Relaxed point defects in ZrSc2N2 (R-3m)

Each is one defect in a periodic cell, named by the atoms that it adds and removes. Nearby atoms may have rearranged, and its site needn't be the most stable one. Unless it was free, the lattice is the bulk crystal's, which may come from another functional.

One N vacancy (N23Sc24Zr12, net moment 1.5 μB), relaxed in r2SCAN+rVV10:
59
Lattice="4.8407 -8.3843 0 1.6136 6.5211 7.9574 -9.6813 -5.5895 0" pbc="T T T"
Zr -3.229 -11.169 0.001
Zr -4.823 -8.374 0
Zr 1.599 -8.38 0.001
Zr -6.447 -5.596 0.001
Zr 3.221 -5.593 0
Zr -4.834 -2.791 0.004
Zr -1.617 -2.81 0.001
Zr 1.608 -2.799 0
N -4.838 -12.113 1.342
N -6.458 -9.318 1.338
N -3.236 -9.33 1.35
N 0.008 -9.324 1.349
N -8.069 -6.517 1.342
N -4.857 -6.522 1.35
N 1.629 -6.525 1.349
N -6.455 -3.727 1.345
N -3.23 -3.716 1.349
N 0.004 -3.711 1.349
N -1.611 -0.93 1.34
Sc -4.848 -10.247 2.522
Sc -1.615 -10.232 2.516
Sc -6.457 -7.459 2.522
Sc 3.231 -7.452 2.518
Sc -8.065 -4.656 2.517
Sc -4.828 -4.667 2.516
Sc 1.596 -4.668 2.514
Sc -3.226 -1.863 2.524
Sc 0.003 -1.86 2.518
Sc -3.287 -7.487 2.568
Sc 0.053 -7.486 2.57
Sc -1.616 -4.595 2.57
Sc -3.228 -5.588 5.436
Sc 0.003 -5.588 5.446
Sc -4.84 -2.794 5.436
Sc -1.619 -2.795 5.428
Sc 1.617 -2.796 5.429
Sc 4.838 -2.796 5.437
Sc -6.454 -0.002 5.436
Sc -3.23 -0.005 5.428
Sc 3.232 -0.008 5.428
Sc -1.613 2.799 5.429
Sc 1.609 2.803 5.428
Sc 0.002 0.001 5.45
N -1.618 -6.524 6.615
N -3.225 -3.728 6.614
N -0.004 -3.727 6.613
N 3.225 -3.728 6.61
N -4.841 -0.929 6.614
N -1.622 -0.936 6.599
N 1.623 -0.937 6.602
N 4.842 -0.93 6.614
N -3.23 1.86 6.613
N 0 1.874 6.602
N 3.228 1.864 6.606
N 1.615 4.658 6.614
Zr -0.001 -1.89 7.93
Zr -1.637 0.945 7.93
Zr 1.638 0.946 7.93
Zr 1.611 6.519 7.956
